Relaxed point defects in Mn2CoAl (F-43m)

Each is one defect in a periodic cell, named by the atoms that it adds and removes. Nearby atoms may have rearranged, and its site needn't be the most stable one. Unless it was free, the lattice is the bulk crystal's, which may come from another functional.

One Mn vacancy (Al16Co16Mn31, net moment 30.9 μB), relaxed in r2SCAN:
63
Lattice="-5.8375 5.8375 -5.8375 5.8375 5.8375 -5.8375 5.8375 -5.8375 -5.8375" pbc="T T T"
Al 4.37 4.37 -13.138
Mn 2.889 2.889 -11.709
Co 5.838 2.919 -11.675
Co 2.919 5.838 -11.675
Mn 1.426 1.426 -10.249
Al 4.375 1.468 -10.207
Mn 7.288 1.471 -10.204
Al 1.468 4.375 -10.207
Mn 4.367 4.367 -10.225
Mn 1.471 7.288 -10.204
Mn 2.889 -0.034 -8.786
Co 5.838 0 -8.756
Mn 8.786 0.034 -8.786
Mn -0.034 2.889 -8.786
Co 0 5.838 -8.756
Mn 0.034 8.786 -8.786
Co 0 0 -8.696
Co 2.933 2.933 -8.742
Mn 5.804 2.948 -8.727
Mn 2.948 5.804 -8.727
Mn 1.471 -1.471 -7.288
Al 4.37 -1.463 -7.305
Mn 7.308 -1.45 -7.308
Mn -1.471 1.471 -7.288
Al 1.468 1.468 -7.3
Mn 4.367 1.45 -7.308
Al 7.305 1.463 -7.305
Al -1.463 4.37 -7.305
Mn 1.45 4.367 -7.308
Mn -1.45 7.308 -7.308
Al 1.463 7.305 -7.305
Al 4.568 4.568 -7.107
Mn 2.948 2.948 -5.871
Mn 2.948 -2.948 -5.804
Co 5.838 -2.859 -5.838
Mn 0 0 -5.838
Co 2.919 0 -5.838
Mn 5.838 0 -5.838
Mn -2.948 2.948 -5.804
Co 0 2.919 -5.838
Co 5.838 2.859 -5.838
Co -2.859 5.838 -5.838
Mn 0 5.838 -5.838
Co 2.859 5.838 -5.838
Al 4.568 -4.568 -4.568
Al -4.568 4.568 -4.568
Al 1.468 -1.468 -4.375
Mn 4.367 -1.45 -4.367
Al -1.468 1.468 -4.375
Mn 1.471 1.471 -4.387
Al 4.37 1.463 -4.37
Mn -1.45 4.367 -4.367
Al 1.463 4.37 -4.37
Mn 4.411 4.411 -4.411
Co 0 0 -2.979
Co 2.933 -2.933 -2.933
Mn 2.889 0.034 -2.889
Co -2.933 2.933 -2.933
Mn 0.034 2.889 -2.889
Co 2.904 2.904 -2.904
Mn 1.426 -1.426 -1.426
Mn -1.426 1.426 -1.426
Al 1.269 1.269 -1.269

One Co vacancy (Al16Co15Mn32, net moment 28.8 μB), relaxed in r2SCAN:
63
Lattice="-5.8375 5.8375 -5.8375 5.8375 5.8375 -5.8375 5.8375 -5.8375 -5.8375" pbc="T T T"
Mn 4.379 4.379 -16.045
Al 7.295 1.473 -13.132
Al 4.38 4.38 -13.149
Mn 7.296 4.37 -13.134
Al 1.473 7.295 -13.132
Mn 4.37 7.296 -13.134
Mn 0.007 0.007 -11.668
Co 2.917 0.013 -11.662
Co 0.013 2.917 -11.662
Mn 2.919 2.919 -11.715
Co 5.825 2.92 -11.662
Co 2.92 5.825 -11.662
Mn 5.83 5.83 -11.668
Al 7.295 -1.457 -10.202
Al 4.356 1.482 -10.194
Mn 7.306 1.459 -10.216
Al 10.202 1.457 -10.218
Al 1.482 4.356 -10.194
Al -1.457 7.295 -10.202
Mn 1.459 7.306 -10.216
Al 1.457 10.202 -10.218
Mn 1.525 1.525 -10.15
Mn 4.312 4.312 -10.15
Co 0.013 0.013 -8.758
Mn 2.919 -0.04 -8.756
Co 5.825 0.013 -8.755
Mn 8.756 0 -8.756
Mn -0.04 2.919 -8.756
Mn 5.878 2.919 -8.756
Co 0.013 5.825 -8.755
Co 5.825 5.825 -8.758
Mn 2.919 5.878 -8.756
Mn 0 8.756 -8.756
Mn 4.312 1.525 -7.363
Mn 1.525 4.312 -7.363
Mn 4.379 -4.37 -7.296
Al 4.38 -1.473 -7.295
Mn 7.296 -1.459 -7.306
Al 1.482 1.482 -7.319
Mn -4.37 4.379 -7.296
Al -1.473 4.38 -7.295
Al 4.356 4.356 -7.319
Mn -1.459 7.296 -7.306
Co 2.92 0.013 -5.851
Co 0.013 2.92 -5.851
Co 5.825 2.917 -5.851
Co 2.917 5.825 -5.851
Mn 2.919 -2.919 -5.838
Mn 5.83 0.007 -5.845
Mn -2.919 2.919 -5.838
Mn 2.919 2.919 -5.797
Mn 0.007 5.83 -5.845
Al 1.473 -1.457 -4.38
Mn 4.37 -1.459 -4.379
Al -1.457 1.473 -4.38
Mn 1.459 1.459 -4.37
Mn -1.459 4.37 -4.379
Co 2.919 -2.919 -2.919
Mn 2.919 0 -2.919
Co -2.919 2.919 -2.919
Mn 0 2.919 -2.919
Co 2.919 2.919 -2.919
Al 1.457 1.457 -1.473

One Al vacancy (Al15Co16Mn32, net moment 28.8 μB), relaxed in r2SCAN:
63
Lattice="-5.8375 5.8375 -5.8375 5.8375 5.8375 -5.8375 5.8375 -5.8375 -5.8375" pbc="T T T"
Mn 4.378 4.378 -16.025
Co 2.915 2.915 -14.584
Al 4.378 4.378 -13.134
Co 2.929 0.004 -11.671
Mn 5.831 0.007 -11.668
Co 0.004 2.929 -11.671
Mn 2.912 2.912 -11.681
Co 5.842 2.915 -11.685
Mn 0.007 5.831 -11.668
Co 2.915 5.842 -11.685
Mn 1.448 1.448 -10.227
Al 10.222 1.44 -10.235
Al 4.385 1.478 -10.197
Mn 7.286 1.47 -10.205
Al 1.478 4.385 -10.197
Mn 4.378 4.378 -10.244
Al 7.278 4.372 -10.197
Mn 1.47 7.286 -10.205
Al 4.372 7.278 -10.197
Al 1.44 10.222 -10.235
Co 2.915 -2.908 -8.76
Mn 2.912 -0.006 -8.763
Co 5.842 -0.01 -8.76
Mn 8.75 0.007 -8.75
Co -2.908 2.915 -8.76
Mn -0.006 2.912 -8.763
Co -0.01 5.842 -8.76
Mn 0.007 8.75 -8.75
Co 0.004 0.004 -8.746
Co 2.928 2.928 -8.747
Co 5.828 5.828 -8.747
Mn 5.723 3.033 -8.642
Mn 3.033 5.723 -8.642
Mn 4.378 -4.35 -7.297
Mn 1.459 -1.459 -7.297
Al 4.378 -1.459 -7.297
Mn 7.297 -1.459 -7.297
Mn 4.378 1.431 -7.297
Mn -1.459 1.459 -7.297
Al 1.478 1.478 -7.29
Al 7.278 1.478 -7.303
Mn -4.35 4.378 -7.297
Al -1.459 4.378 -7.297
Mn 1.431 4.378 -7.297
Mn -1.459 7.297 -7.297
Al 1.478 7.278 -7.303
Mn 3.033 3.033 -5.952
Mn 5.723 5.723 -5.952
Mn 2.912 -2.913 -5.831
Mn 0.007 0.007 -5.844
Co 2.915 -0.01 -5.833
Mn -2.913 2.912 -5.831
Co -0.01 2.915 -5.833
Co 5.828 2.928 -5.847
Co 2.928 5.828 -5.847
Mn 4.378 -1.459 -4.378
Mn 1.47 1.47 -4.389
Al 4.372 1.478 -4.397
Mn -1.459 4.378 -4.378
Al 1.478 4.372 -4.397
Mn 2.925 0.007 -2.925
Mn 0.007 2.925 -2.925
Al 1.44 1.44 -1.453
